Relaxed point defects in CaGa2O4 (Pna21)

Each is one defect in a periodic cell, named by the atoms that it adds and removes. Nearby atoms may have rearranged, and its site needn't be the most stable one. Unless it was free, the lattice is the bulk crystal's, which may come from another functional.

Mn in place of one Ga atom (Ca16Ga31MnO64, charge +2, atomic moments summing to 1.9 μB), loosely relaxed in r2SCAN:
112
Lattice="0 7.7279 9.1339 0 7.7279 -9.1339 -10.3278 7.7279 0" pbc="T T T"
Ga -6.408 13.758 -7.569
O -8.268 13.847 -7.547
O -4.66 10.255 -7.374
O -3.144 7.955 -6.254
Ga -3.607 9.734 -5.967
Ga -9.014 13.055 -6
O -0.46 5.854 -5.892
O -1.832 10.305 -5.902
O -5.641 13.451 -5.914
Ca -1.212 7.748 -4.604
Ca -6.363 11.589 -4.572
O -4.205 10.568 -4.401
O -8.208 13.488 -4.389
O -3.03 13.567 -4.366
O -9.413 16.564 -4.383
Ca -1.964 11.616 -4.097
Ca -6.96 15.337 -4.13
O -4.852 7.922 -3.561
O -9.974 11.412 -3.602
O -4.801 15.656 -3.601
O -9.976 19.219 -3.519
Ga -4.209 6.281 -3.044
Ga -3.965 9.399 -2.961
Ga -9.083 9.939 -2.981
Ga -9.374 13.053 -3.02
Ga -4.187 14.031 -3.001
O -2.099 9.316 -2.895
O -7.223 9.988 -2.917
Ga -9.056 17.615 -2.923
O -7.221 17.767 -2.913
O -0.509 6.427 -2.815
O -5.649 12.939 -2.798
O -1.993 4.092 -1.665
O -2.042 11.829 -1.673
O -7.199 15.239 -1.682
O -7.283 7.466 -1.649
Ga -1.277 2.399 -1.403
Ga -1.597 5.893 -1.441
O -3.391 6.4 -1.412
Ga -6.487 9.16 -1.406
Ga -1.353 10.11 -1.374
O -8.505 12.862 -1.424
Ga -6.74 13.451 -1.413
O -3.278 14.3 -1.438
Ga -6.447 16.922 -1.407
O -9.813 9.676 -1.289
O -4.703 9.655 -1.28
Ga -1.6 13.578 -1.326
O -9.872 17.418 -1.297
O -4.661 17.411 -1.296
Ca -3.961 3.866 -0.017
Ca -4.02 11.554 0.046
Ca -9.134 15.45 -0.015
O -6.202 4.86 0.095
O -0.996 6.705 0.128
Ca -9.125 7.824 0.067
O -6.157 12.599 0.144
O -0.918 14.444 0.147
O -7.28 9.581 0.222
O -2.156 9.717 0.24
O -7.283 17.336 0.197
O -2.057 2.088 0.259
Ca -8.451 11.488 0.343
Ca -3.357 7.796 0.384
Ca -3.334 15.632 0.417
Ca -8.502 19.207 0.442
O -5.523 7.511 0.95
O -0.356 11.778 0.976
O -5.5 15.257 0.972
O -0.149 4.161 1.336
O -3.1 5.402 1.637
Ga -1.27 5.622 1.608
Ga -6.12 9.129 1.589
Ga -0.961 10.149 1.589
O -3.077 13.159 1.618
Ga -1.22 13.278 1.59
Ga -6.4 13.779 1.578
O -8.259 13.869 1.626
Ga -6.127 16.885 1.57
Ga -0.929 2.498 1.654
O -9.81 9.104 1.811
O -9.824 16.778 1.763
O -4.708 10.281 1.854
O -3.151 7.925 2.851
O -8.292 19.082 2.875
O -8.225 11.372 3.043
Ga -9.178 12.948 2.958
Ga -3.862 6.231 3.149
Ga -3.863 13.982 3.115
O -6.983 8.951 3.192
Ga -8.72 9.582 3.193
Ga -3.575 9.706 3.179
O -1.782 10.227 3.222
O -5.65 13.477 3.245
O -6.991 16.689 3.164
Ga -8.746 17.295 3.16
O -0.502 5.985 3.266
Ca -1.195 7.866 4.451
Ca -6.239 11.487 4.474
O -3.047 13.57 4.736
O -9.343 16.477 4.733
O -4.114 10.555 4.752
O -8.421 13.503 4.787
Ca -1.823 11.678 4.984
Ca -6.994 15.368 4.972
Mn -9.383 13.018 6.083
Ga -3.888 9.375 6.183
O -5.74 12.975 6.214
O -2.031 9.251 6.261
O -0.384 6.319 6.386
O -8.483 12.718 7.497
Ga -6.68 13.467 7.689

Mn in place of one Ga atom (Ca16Ga31MnO64, atomic moments summing to 3.8 μB), relaxed in r2SCAN:
112
Lattice="0 7.7279 9.1339 0 7.7279 -9.1339 -10.3278 7.7279 0" pbc="T T T"
Ga -6.379 13.797 -7.531
O -8.239 13.909 -7.468
O -4.719 10.285 -7.342
O -3.13 7.972 -6.227
Ga -3.636 9.75 -5.96
O -1.919 10.435 -5.984
Ga -9 13.057 -5.972
O -0.452 5.83 -5.898
O -5.628 13.481 -5.865
Ca -1.175 7.71 -4.614
Ca -6.36 11.588 -4.555
O -4.234 10.554 -4.387
O -8.179 13.448 -4.356
O -3.03 13.568 -4.373
O -9.281 16.322 -4.434
Ca -1.861 11.65 -4.109
Ca -6.983 15.375 -4.144
O -9.968 19.023 -3.687
O -4.873 7.894 -3.573
O -9.994 11.399 -3.562
O -4.808 15.637 -3.576
Ga -4.215 6.271 -3.009
Ga -3.971 9.368 -2.972
Ga -9.112 9.913 -2.958
Ga -9.368 13.036 -3.001
Ga -4.18 14.01 -2.993
Ga -9.096 17.551 -3.007
O -2.107 9.282 -2.946
O -7.255 10.001 -2.869
O -7.25 17.727 -2.922
O -0.514 6.392 -2.815
O -5.631 12.901 -2.782
O -2.057 4.103 -1.666
O -2.014 11.792 -1.666
O -7.179 15.225 -1.681
O -7.233 7.471 -1.61
O -8.478 20.452 -1.467
Ga -1.325 2.408 -1.405
Ga -1.596 5.896 -1.417
O -3.356 6.495 -1.411
Ga -6.493 9.168 -1.362
Ga -1.329 10.07 -1.43
O -8.497 12.873 -1.41
Ga -6.727 13.441 -1.413
Ga -1.534 13.579 -1.411
O -3.288 14.197 -1.411
Ga -6.474 16.93 -1.417
O -9.887 17.268 -1.365
O -9.866 9.635 -1.282
O -4.706 9.661 -1.289
O -4.698 17.445 -1.322
Ca -3.983 3.858 0.002
Ca -3.959 11.589 -0.025
Ca -9.134 15.449 -0.027
O -0.983 6.735 0.129
Ca -9.151 7.794 0.09
O -6.121 12.596 0.132
O -0.929 14.426 0.14
O -2.149 1.99 0.205
O -6.128 4.919 0.163
O -2.127 9.696 0.201
O -7.294 17.325 0.204
O -7.31 9.585 0.27
Ca -3.364 7.819 0.429
Ca -8.527 11.504 0.362
Ca -3.299 15.513 0.43
Ca -8.464 19.244 0.438
O -0.37 4.081 0.95
O -0.317 11.769 0.961
O -5.473 15.259 0.985
O -5.515 7.609 1.134
Ga -1.021 2.486 1.587
O -3.106 5.484 1.621
Ga -1.245 5.573 1.564
Ga -0.954 10.147 1.558
O -3.063 13.191 1.619
Ga -1.204 13.25 1.573
Ga -6.37 13.765 1.564
O -8.222 13.933 1.595
Ga -6.141 16.867 1.578
Ga -6.138 9.257 1.669
O -4.639 10.311 1.784
O -9.833 16.768 1.775
O -9.936 9.096 1.904
O -8.28 11.403 2.701
O -3.098 7.977 2.919
O -8.288 19.079 2.901
O -1.811 10.391 3.149
Ga -9 13.091 3.07
Ga -3.845 13.986 3.138
O -0.444 5.88 3.202
Ga -3.85 6.281 3.155
Mn -8.734 9.664 3.224
Ga -3.557 9.766 3.165
O -5.612 13.445 3.221
O -7.009 16.669 3.174
Ga -8.757 17.29 3.167
O -6.884 9.27 3.369
Ca -6.33 11.535 4.514
Ca -1.177 7.697 4.564
O -4.151 10.579 4.733
O -8.198 13.415 4.714
O -9.358 16.472 4.739
O -3.038 13.578 4.761
Ca -1.839 11.674 5.005
Ca -7.042 15.353 5.016
Ga -9.351 12.922 6.077
O -2.063 9.29 6.222
Ga -3.925 9.397 6.159
O -0.479 6.301 6.291
O -5.672 12.897 6.325
Ga -6.757 13.407 7.712

Mn in place of one Ga atom (Ca16Ga31MnO64, charge -2, atomic moments summing to 4.1 μB), loosely relaxed in r2SCAN:
112
Lattice="0 7.7279 9.1339 0 7.7279 -9.1339 -10.3278 7.7279 0" pbc="T T T"
Ga -6.381 13.759 -7.557
O -8.241 13.873 -7.49
O -4.696 10.306 -7.338
O -3.093 7.977 -6.232
Ga -3.588 9.762 -5.977
O -1.869 10.447 -6.013
Ga -8.996 13.059 -5.974
O -0.456 5.814 -5.885
O -5.622 13.431 -5.896
Ca -1.137 7.712 -4.584
Ca -6.351 11.569 -4.576
O -4.194 10.564 -4.399
O -8.172 13.442 -4.351
O -3.045 13.57 -4.368
O -9.349 16.314 -4.254
Ca -7.066 15.443 -4.154
Ca -1.844 11.662 -4.127
O -4.819 7.891 -3.601
O -9.986 11.385 -3.581
O -4.866 15.63 -3.554
O -9.994 19.076 -3.582
Ga -4.209 6.25 -3.015
Ga -3.937 9.372 -2.983
Ga -9.111 9.891 -2.974
Ga -9.359 13.014 -2.991
Ga -4.214 14.005 -2.996
O -2.072 9.291 -2.936
O -7.249 9.997 -2.905
Ga -9.109 17.585 -2.948
O -7.252 17.766 -2.879
O -0.516 6.355 -2.807
O -5.635 12.857 -2.763
O -2.07 4.08 -1.686
O -7.186 7.48 -1.66
O -2.058 11.804 -1.669
O -7.201 15.219 -1.656
Ga -1.336 2.378 -1.417
Ga -1.597 5.869 -1.408
O -3.358 6.476 -1.407
Ga -6.479 9.183 -1.384
Ga -1.316 10.109 -1.417
O -8.499 12.832 -1.391
Ga -6.74 13.432 -1.409
Ga -1.577 13.592 -1.419
O -3.336 14.194 -1.401
Ga -6.472 16.922 -1.405
O -8.512 20.554 -1.409
O -9.885 9.583 -1.323
O -4.691 9.678 -1.316
O -9.862 17.367 -1.262
O -4.694 17.436 -1.316
Ca -3.969 3.847 -0.009
Ca -9.142 7.747 0.039
Ca -3.979 11.595 -0.038
Ca -9.143 15.466 -0.022
O -6.127 4.874 0.134
O -0.976 6.719 0.132
O -0.964 14.423 0.133
O -2.173 1.993 0.194
O -7.288 9.589 0.238
O -2.127 9.695 0.201
O -6.136 12.615 0.16
O -7.289 17.319 0.222
Ca -3.357 7.816 0.429
Ca -8.487 11.496 0.446
Ca -3.287 15.509 0.433
Ca -8.494 19.223 0.415
O -0.358 4.05 0.924
O -0.339 11.771 0.968
O -5.444 15.282 1.016
O -5.518 7.558 1.054
Ga -0.967 2.415 1.551
O -3.087 5.458 1.612
Ga -1.22 5.536 1.565
Ga -0.966 10.146 1.567
O -3.075 13.183 1.626
Ga -1.213 13.261 1.58
Ga -6.37 13.799 1.584
O -8.21 14.067 1.625
Ga -6.123 16.892 1.592
Ga -6.139 9.2 1.652
O -4.609 10.251 1.716
O -9.923 8.982 1.752
O -9.835 16.775 1.776
O -8.204 11.547 2.764
O -3.12 7.951 2.909
O -8.288 19.081 2.885
Ga -3.852 6.247 3.14
Ga -8.967 13.18 3.102
Ga -3.84 14.001 3.146
O -0.444 5.892 3.206
Ga -3.589 9.744 3.153
O -1.822 10.34 3.168
O -5.614 13.476 3.244
O -6.978 16.723 3.201
Ga -8.75 17.292 3.163
O -6.819 9.21 3.326
Mn -8.827 9.706 3.264
Ca -1.197 7.717 4.54
Ca -6.387 11.501 4.459
O -4.174 10.574 4.717
O -9.364 16.456 4.718
O -8.217 13.502 4.775
O -3.026 13.563 4.758
Ca -1.836 11.662 4.996
Ca -7 15.374 5.017
Ga -3.953 9.392 6.146
Ga -9.368 12.987 6.116
O -2.089 9.276 6.201
O -0.522 6.343 6.293
O -5.677 12.886 6.3
Ga -6.746 13.407 7.698

Mn in place of one Ga atom (Ca16Ga31MnO64, charge -1, atomic moments summing to 4.7 μB), loosely relaxed in r2SCAN:
112
Lattice="0 7.7279 9.1339 0 7.7279 -9.1339 -10.3278 7.7279 0" pbc="T T T"
Ga -6.38 13.763 -7.56
O -8.236 13.872 -7.488
O -4.696 10.302 -7.335
O -3.098 7.978 -6.226
Ga -3.586 9.762 -5.978
O -1.869 10.444 -6.018
Ga -8.995 13.061 -5.975
O -0.451 5.824 -5.893
O -5.618 13.424 -5.905
Ca -1.136 7.712 -4.58
Ca -6.349 11.569 -4.576
O -4.192 10.555 -4.4
O -8.177 13.449 -4.352
O -3.052 13.563 -4.368
O -9.352 16.319 -4.253
Ca -7.069 15.448 -4.152
Ca -1.842 11.659 -4.129
O -4.823 7.889 -3.597
O -9.985 11.39 -3.586
O -4.866 15.627 -3.553
O -9.991 19.079 -3.584
Ga -4.211 6.25 -3.016
Ga -3.936 9.367 -2.984
Ga -9.111 9.901 -2.977
Ga -9.359 13.016 -2.993
Ga -4.215 14.004 -2.997
O -2.074 9.292 -2.93
O -7.251 9.991 -2.9
Ga -9.111 17.588 -2.948
O -7.254 17.762 -2.875
O -0.518 6.35 -2.806
O -5.639 12.861 -2.763
O -2.066 4.08 -1.682
O -7.179 7.476 -1.656
O -2.053 11.805 -1.666
O -7.195 15.217 -1.65
Ga -1.337 2.379 -1.415
Ga -1.597 5.867 -1.408
O -3.354 6.476 -1.413
Ga -6.475 9.178 -1.385
Ga -1.316 10.111 -1.415
O -8.498 12.827 -1.396
Ga -6.742 13.43 -1.408
Ga -1.578 13.591 -1.419
O -3.336 14.191 -1.404
Ga -6.475 16.921 -1.403
O -8.51 20.555 -1.413
O -9.887 9.587 -1.33
O -4.693 9.681 -1.322
O -9.864 17.37 -1.263
O -4.698 17.435 -1.32
Ca -3.97 3.845 -0.005
Ca -9.141 7.747 0.037
Ca -3.98 11.595 -0.035
Ca -9.144 15.471 -0.018
O -6.127 4.88 0.132
O -0.976 6.713 0.13
O -0.962 14.418 0.131
O -2.17 1.988 0.193
O -7.279 9.59 0.233
O -2.122 9.692 0.201
O -6.137 12.62 0.159
O -7.283 17.321 0.224
Ca -3.354 7.812 0.429
Ca -8.494 11.485 0.445
Ca -3.288 15.507 0.432
Ca -8.496 19.223 0.413
O -0.364 4.05 0.921
O -0.34 11.772 0.971
O -5.442 15.28 1.027
O -5.515 7.559 1.056
Ga -0.963 2.414 1.55
O -3.083 5.461 1.617
Ga -1.218 5.534 1.564
Ga -0.968 10.149 1.569
O -3.071 13.19 1.629
Ga -1.211 13.261 1.579
Ga -6.374 13.797 1.585
O -8.209 14.073 1.629
Ga -6.123 16.888 1.595
O -9.91 8.993 1.74
Ga -6.136 9.2 1.651
O -4.608 10.252 1.719
O -9.837 16.78 1.78
O -8.203 11.548 2.764
O -3.122 7.952 2.917
O -8.296 19.083 2.89
Ga -3.853 6.249 3.141
Ga -8.966 13.178 3.1
Ga -3.842 14.003 3.145
O -0.442 5.893 3.202
Ga -3.59 9.743 3.154
O -1.828 10.345 3.164
O -5.61 13.467 3.239
O -6.981 16.728 3.2
Ga -8.751 17.296 3.163
O -6.822 9.204 3.32
Mn -8.826 9.707 3.264
Ca -1.195 7.715 4.544
Ca -6.385 11.498 4.458
O -4.175 10.565 4.718
O -9.366 16.468 4.717
O -8.224 13.51 4.773
O -3.033 13.56 4.757
Ca -1.838 11.661 4.997
Ca -7.005 15.381 5.02
Ga -3.955 9.387 6.146
Ga -9.368 12.988 6.115
O -2.093 9.277 6.208
O -0.522 6.343 6.297
O -5.675 12.882 6.303
Ga -6.745 13.405 7.695

Mn in place of one Ga atom (Ca16Ga31MnO64, charge +1, atomic moments summing to 2.9 μB), relaxed in r2SCAN:
112
Lattice="0 7.7279 9.1339 0 7.7279 -9.1339 -10.3278 7.7279 0" pbc="T T T"
Ga -6.388 13.793 -7.535
O -8.248 13.889 -7.501
O -4.677 10.284 -7.353
O -3.137 7.963 -6.225
Ga -3.612 9.744 -5.959
Ga -9.017 13.065 -5.99
O -0.46 5.865 -5.909
O -1.845 10.341 -5.929
O -5.636 13.498 -5.867
Ca -1.235 7.691 -4.578
Ca -6.356 11.588 -4.579
O -4.208 10.565 -4.396
O -8.205 13.458 -4.369
O -3.026 13.571 -4.376
O -9.356 16.39 -4.426
Ca -1.838 11.667 -4.104
Ca -6.992 15.338 -4.137
O -9.897 19.034 -3.786
O -10.011 11.387 -3.565
O -4.82 15.637 -3.591
O -4.875 7.917 -3.528
Ga -4.203 6.295 -2.989
Ga -3.965 9.401 -2.961
Ga -9.111 9.908 -2.976
Ga -9.375 13.02 -3.007
Ga -4.18 14.01 -2.999
Ga -9.096 17.596 -2.957
O -7.24 17.682 -2.982
O -2.106 9.276 -2.912
O -7.25 9.985 -2.926
O -0.513 6.384 -2.805
O -5.642 12.913 -2.802
O -2.008 11.798 -1.673
O -7.196 15.222 -1.688
O -2.036 4.079 -1.626
O -7.251 7.459 -1.62
O -8.455 20.397 -1.502
Ga -1.301 2.383 -1.401
Ga -1.579 5.874 -1.403
O -3.342 6.459 -1.389
Ga -6.493 9.161 -1.421
Ga -1.354 10.077 -1.395
O -8.489 12.847 -1.425
Ga -6.729 13.438 -1.422
Ga -1.533 13.585 -1.411
O -3.281 14.215 -1.423
Ga -6.465 16.918 -1.432
O -9.844 9.618 -1.29
O -4.72 9.688 -1.284
O -9.893 17.316 -1.335
O -4.69 17.434 -1.315
Ca -3.986 3.882 -0.015
Ca -9.114 7.769 0.043
Ca -3.979 11.583 0.011
Ca -9.13 15.461 -0.016
O -0.963 6.721 0.14
O -6.121 12.606 0.133
O -0.914 14.431 0.136
O -2.058 1.947 0.243
O -6.125 4.915 0.163
O -7.33 9.596 0.193
O -2.162 9.708 0.231
O -7.288 17.34 0.18
Ca -3.337 7.782 0.433
Ca -8.488 11.532 0.367
Ca -3.302 15.517 0.426
Ca -8.479 19.243 0.44
O -0.311 4.079 1.023
O -0.33 11.771 0.966
O -5.484 15.279 0.958
O -5.504 7.594 1.104
Ga -0.98 2.492 1.621
O -3.082 5.466 1.638
Ga -1.224 5.577 1.585
Ga -6.179 9.226 1.569
Ga -0.969 10.159 1.58
O -3.072 13.191 1.613
Ga -1.21 13.258 1.569
Ga -6.361 13.79 1.556
O -8.223 13.893 1.591
Ga -6.127 16.896 1.556
O -9.85 16.772 1.778
O -4.77 10.345 1.878
O -9.777 9.149 1.959
O -8.252 11.384 2.798
O -3.115 7.979 2.903
O -8.297 19.088 2.898
O -1.859 10.408 3.15
Ga -8.993 13.119 3.095
Ga -3.84 13.98 3.137
O -7.005 16.69 3.145
O -0.438 5.875 3.231
Ga -3.853 6.277 3.155
O -7.187 9.042 3.152
Ga -3.592 9.757 3.172
O -5.617 13.476 3.221
Ga -8.759 17.3 3.159
Mn -8.802 9.731 3.317
Ca -1.182 7.703 4.571
Ca -6.28 11.639 4.565
O -4.181 10.564 4.749
O -8.163 13.444 4.715
O -9.359 16.466 4.722
O -3.047 13.58 4.77
Ca -1.861 11.659 5.026
Ca -7.029 15.393 4.992
Ga -9.333 12.938 6.059
O -2.062 9.283 6.229
Ga -3.921 9.38 6.168
O -0.475 6.284 6.283
O -5.644 12.901 6.349
Ga -6.754 13.403 7.716

Mn in place of one Ga atom (Ca16Ga31MnO64, charge +3, atomic moments summing to 1 μB), loosely relaxed in r2SCAN:
112
Lattice="0 7.7279 9.1339 0 7.7279 -9.1339 -10.3278 7.7279 0" pbc="T T T"
Ga -6.417 13.758 -7.562
O -8.275 13.843 -7.549
O -4.632 10.202 -7.403
O -3.156 7.93 -6.283
Ga -3.602 9.708 -5.968
Ga -9.029 13.036 -6.011
O -0.471 5.846 -5.895
O -1.804 10.24 -5.873
O -5.656 13.488 -5.897
Ca -1.234 7.752 -4.62
Ca -6.372 11.585 -4.576
O -4.197 10.569 -4.413
O -8.225 13.481 -4.405
O -3.025 13.555 -4.36
O -9.418 16.553 -4.356
Ca -6.883 15.255 -4.179
Ca -1.984 11.596 -4.102
O -4.835 7.931 -3.583
O -9.969 11.415 -3.594
O -4.748 15.664 -3.63
O -9.951 19.24 -3.45
Ga -4.209 6.282 -3.065
Ga -3.963 9.405 -2.963
Ga -9.067 9.945 -2.989
Ga -9.398 13.076 -3.036
Ga -4.179 14.034 -3
O -2.099 9.311 -2.891
O -7.21 10.023 -2.9
Ga -9.011 17.561 -2.894
O -7.207 17.85 -2.864
O -0.558 6.418 -2.841
O -5.688 12.997 -2.841
O -2.001 4.082 -1.674
O -2.023 11.822 -1.694
O -7.191 15.276 -1.733
O -7.288 7.492 -1.646
Ga -1.626 5.887 -1.454
Ga -1.258 2.407 -1.403
O -3.433 6.368 -1.407
Ga -6.484 9.182 -1.396
Ga -1.354 10.097 -1.37
O -8.547 12.963 -1.42
Ga -6.755 13.486 -1.425
O -3.309 14.268 -1.409
Ga -6.427 16.937 -1.403
O -4.691 9.644 -1.275
O -9.781 9.723 -1.275
Ga -1.633 13.564 -1.298
O -9.867 17.424 -1.289
O -4.631 17.391 -1.292
Ca -3.952 3.859 -0.021
Ca -4.031 11.554 0.048
Ca -9.135 15.419 -0.031
O -6.206 4.862 0.092
O -1.027 6.703 0.115
Ca -9.109 7.841 0.083
O -6.185 12.581 0.106
O -0.896 14.432 0.137
O -7.271 9.605 0.233
O -2.152 9.721 0.245
Ca -8.514 11.454 0.206
O -7.272 17.324 0.204
O -2.021 2.105 0.271
Ca -3.394 7.825 0.358
Ca -3.368 15.685 0.397
Ca -8.487 19.188 0.455
O -5.561 7.518 0.933
O -5.523 15.221 0.95
O -0.34 11.765 0.992
O -0.133 4.189 1.385
Ga -1.314 5.649 1.604
Ga -6.12 9.142 1.6
Ga -0.946 10.132 1.592
O -3.072 13.121 1.606
Ga -1.221 13.266 1.586
Ga -6.415 13.738 1.562
O -8.272 13.829 1.609
Ga -6.122 16.851 1.57
Ga -0.915 2.503 1.677
O -3.124 5.358 1.656
O -9.746 9.172 1.803
O -9.814 16.749 1.767
O -4.692 10.276 1.854
O -3.161 7.914 2.818
Ga -9.273 12.902 2.852
O -8.287 19.069 2.868
Ga -3.871 13.957 3.087
Ga -3.861 6.227 3.159
O -6.958 9.021 3.227
Ga -8.715 9.586 3.243
Ga -3.564 9.697 3.18
O -1.753 10.177 3.24
O -5.66 13.449 3.226
O -6.969 16.686 3.175
Ga -8.728 17.278 3.153
O -0.53 6.017 3.259
O -8.302 11.406 3.283
Ca -1.187 7.935 4.394
Ca -6.202 11.463 4.492
O -3.062 13.561 4.717
O -9.313 16.466 4.74
O -4.07 10.559 4.76
O -8.499 13.504 4.836
Ca -1.807 11.699 4.964
Ca -6.964 15.346 4.968
Mn -9.386 13.019 6.12
Ga -3.846 9.373 6.187
O -5.789 13.038 6.181
O -1.994 9.214 6.285
O -0.357 6.305 6.415
O -8.507 12.789 7.512
Ga -6.628 13.523 7.714

Mn in place of one Ga atom (Ca16Ga31MnO64, charge +4), loosely relaxed in HSE06:
112
Lattice="0 7.7279 9.1339 0 7.7279 -9.1339 -10.3278 7.7279 0" pbc="T T T"
Ga -6.411 13.791 -7.558
O -8.268 13.915 -7.56
O -4.655 10.215 -7.353
O -3.234 7.89 -6.187
O -8.297 11.437 -6.18
Ga -9.052 13.141 -6.026
O -0.476 5.989 -5.934
Ga -3.685 9.651 -5.914
O -1.863 10.156 -5.865
O -5.615 13.492 -5.924
O -9.415 16.718 -4.685
Ca -6.325 11.576 -4.622
Ca -1.428 7.635 -4.523
O -4.241 10.489 -4.36
O -2.991 13.487 -4.382
O -8.321 13.693 -4.435
Ca -1.923 11.514 -4.05
Ca -6.807 15.235 -4.039
O -9.985 19.15 -3.651
O -9.99 11.455 -3.616
O -4.677 15.632 -3.623
O -4.917 7.889 -3.437
Ga -9.387 13.094 -3.069
Ga -9.13 9.972 -3.015
Ga -4.123 13.987 -3.017
O -7.195 17.661 -2.983
Ga -4.192 6.288 -2.944
Ga -4.011 9.373 -2.878
O -7.272 9.931 -2.947
O -5.695 13.036 -2.936
O -0.514 6.44 -2.801
O -2.157 9.291 -2.833
Ga -8.841 18.282 -2.509
O -1.974 11.829 -1.661
O -7.13 15.212 -1.674
O -8.388 20.098 -1.714
O -1.983 4.098 -1.551
O -7.347 7.352 -1.647
Ga -6.558 9.076 -1.471
O -8.452 12.845 -1.532
Ga -6.7 13.422 -1.461
Ga -1.281 2.408 -1.388
Ga -1.55 5.886 -1.412
O -3.296 6.47 -1.384
Ga -1.332 10.107 -1.369
Ga -1.55 13.61 -1.388
O -3.298 14.195 -1.419
Ga -6.407 16.884 -1.413
O -9.812 9.721 -1.296
O -4.651 17.407 -1.304
O -9.857 17.453 -1.253
O -4.814 9.656 -1.225
Ca -9.206 7.703 -0.152
Ca -9.111 15.547 -0.071
Ca -4.038 3.883 -0.011
Ca -3.936 11.568 0.036
O -0.891 6.678 0.137
O -6.087 12.56 0.059
O -2.017 1.934 0.248
O -6.202 4.874 0.168
O -7.373 9.55 0.168
O -2.153 9.721 0.245
Ca -8.55 11.513 0.176
O -0.957 14.441 0.161
O -7.261 17.365 0.151
Ca -3.255 7.746 0.439
Ca -3.349 15.527 0.423
Ca -8.489 19.235 0.546
O -5.476 7.523 0.973
O -5.532 15.254 0.953
O -0.336 11.798 1.052
O -0.194 4.063 1.292
Ga -6.03 9.18 1.312
O -8.177 13.681 1.527
Ga -6.3 13.707 1.495
Ga -6.14 16.877 1.545
Ga -1.19 5.612 1.596
Ga -0.967 10.168 1.598
O -3.086 13.145 1.631
Ga -1.238 13.284 1.586
Ga -1.147 2.589 1.66
O -3.013 5.379 1.66
O -9.788 16.853 1.741
O -9.709 9.138 1.885
O -4.835 10.328 1.959
O -3.171 7.926 2.87
O -7.287 8.752 2.986
Mn -8.733 9.469 3.123
Ga -9.025 13.447 3.075
Ga -3.869 13.899 3.144
O -7.035 16.723 3.12
O -0.433 6.106 3.202
Ga -3.816 6.205 3.153
Ga -3.602 9.691 3.194
O -1.857 10.292 3.181
O -8.489 11.036 3.155
O -5.633 13.377 3.175
Ga -8.771 17.374 3.165
Ca -1.216 7.82 4.594
Ca -6.148 11.647 4.654
O -8.178 13.482 4.663
O -9.377 16.518 4.702
O -4.157 10.531 4.758
O -3.086 13.538 4.791
Ca -1.859 11.623 5.018
Ca -7.025 15.462 4.965
Ga -9.405 13.107 5.995
Ga -3.876 9.384 6.194
O -2.029 9.339 6.252
O -5.583 12.854 6.417
O -0.372 6.525 6.468
Ga -6.762 13.327 7.707

Mn in place of one Ga atom (Ca16Ga31MnO64, charge +2, atomic moments summing to 1.9 μB), loosely relaxed in HSE06:
112
Lattice="0 7.7279 9.1339 0 7.7279 -9.1339 -10.3278 7.7279 0" pbc="T T T"
Ga -6.373 13.799 -7.538
O -8.227 13.882 -7.524
O -4.662 10.195 -7.377
O -3.197 7.905 -6.214
Ga -3.646 9.679 -5.953
Ga -9.015 13.091 -6.009
O -0.439 5.934 -5.939
O -1.848 10.207 -5.904
O -5.602 13.513 -5.889
Ca -1.313 7.674 -4.568
Ca -6.344 11.628 -4.578
O -9.379 16.642 -4.554
O -4.236 10.539 -4.422
O -3.012 13.536 -4.36
O -8.249 13.559 -4.394
Ca -1.901 11.592 -4.096
Ca -6.882 15.292 -4.106
O -10.004 11.439 -3.573
O -4.751 15.642 -3.61
O -10.024 19.169 -3.583
O -4.875 7.916 -3.528
Ga -4.179 6.324 -2.97
Ga -3.995 9.41 -2.959
Ga -9.128 9.949 -3.003
Ga -9.377 13.068 -3.029
Ga -4.153 14.02 -2.996
O -7.251 17.699 -2.996
O -2.144 9.316 -2.918
O -7.274 10.013 -2.945
O -5.679 13.014 -2.859
Ga -9.076 17.773 -2.942
O -0.506 6.425 -2.809
O -7.174 15.249 -1.692
O -2 4.094 -1.587
O -7.233 7.483 -1.637
O -2.012 11.823 -1.643
O -8.477 12.892 -1.459
O -8.421 20.446 -1.467
Ga -1.302 2.389 -1.395
Ga -1.551 5.883 -1.413
O -3.28 6.518 -1.409
Ga -6.524 9.2 -1.448
Ga -1.352 10.099 -1.413
Ga -6.717 13.47 -1.427
Ga -1.552 13.604 -1.398
O -3.288 14.233 -1.419
Ga -6.48 16.944 -1.434
O -9.912 17.276 -1.406
O -9.846 9.649 -1.317
O -4.767 9.745 -1.319
O -4.716 17.462 -1.348
Ca -9.151 7.693 -0.097
Ca -4.01 3.849 0.007
Ca -3.977 11.558 0.032
Ca -9.146 15.488 -0.027
O -0.916 6.664 0.149
O -6.111 12.601 0.094
O -2.056 1.933 0.237
O -6.103 4.923 0.171
O -7.323 9.622 0.187
O -2.132 9.698 0.216
O -0.939 14.424 0.156
O -7.281 17.369 0.171
Ca -8.515 11.545 0.282
Ca -3.344 15.511 0.444
Ca -3.275 7.756 0.458
Ca -8.456 19.275 0.473
O -5.547 15.242 0.943
O -5.47 7.561 1.03
O -0.308 11.775 1.017
O -0.262 4.032 1.155
Ga -6.124 9.177 1.477
Ga -6.149 16.864 1.544
Ga -1.034 2.472 1.631
Ga -1.193 5.556 1.597
Ga -0.968 10.163 1.578
O -3.061 13.145 1.63
Ga -1.21 13.257 1.575
O -8.213 13.677 1.622
Ga -6.349 13.727 1.553
O -3.038 5.427 1.662
O -9.832 16.803 1.759
O -9.759 9.11 1.868
O -4.78 10.305 1.89
O -3.121 7.959 2.911
O -8.289 19.112 2.941
O -7.226 8.839 3.027
Mn -8.76 9.545 3.147
O -1.872 10.383 3.14
O -8.389 11.18 3.053
Ga -3.839 13.91 3.142
O -7.047 16.645 3.108
Ga -8.765 17.325 3.148
O -0.429 5.902 3.239
Ga -3.812 6.251 3.165
Ga -3.595 9.731 3.178
Ga -9.024 13.088 3.156
O -5.605 13.395 3.2
Ca -1.168 7.718 4.604
O -4.182 10.551 4.74
Ca -6.227 11.666 4.67
O -8.178 13.428 4.744
O -9.373 16.51 4.708
O -3.058 13.555 4.783
Ca -1.859 11.634 5.025
Ca -7.034 15.412 4.986
Ga -9.349 13.043 6.137
O -2.066 9.329 6.232
Ga -3.915 9.396 6.17
O -0.414 6.455 6.416
O -5.605 12.934 6.399
Ga -6.722 13.439 7.746
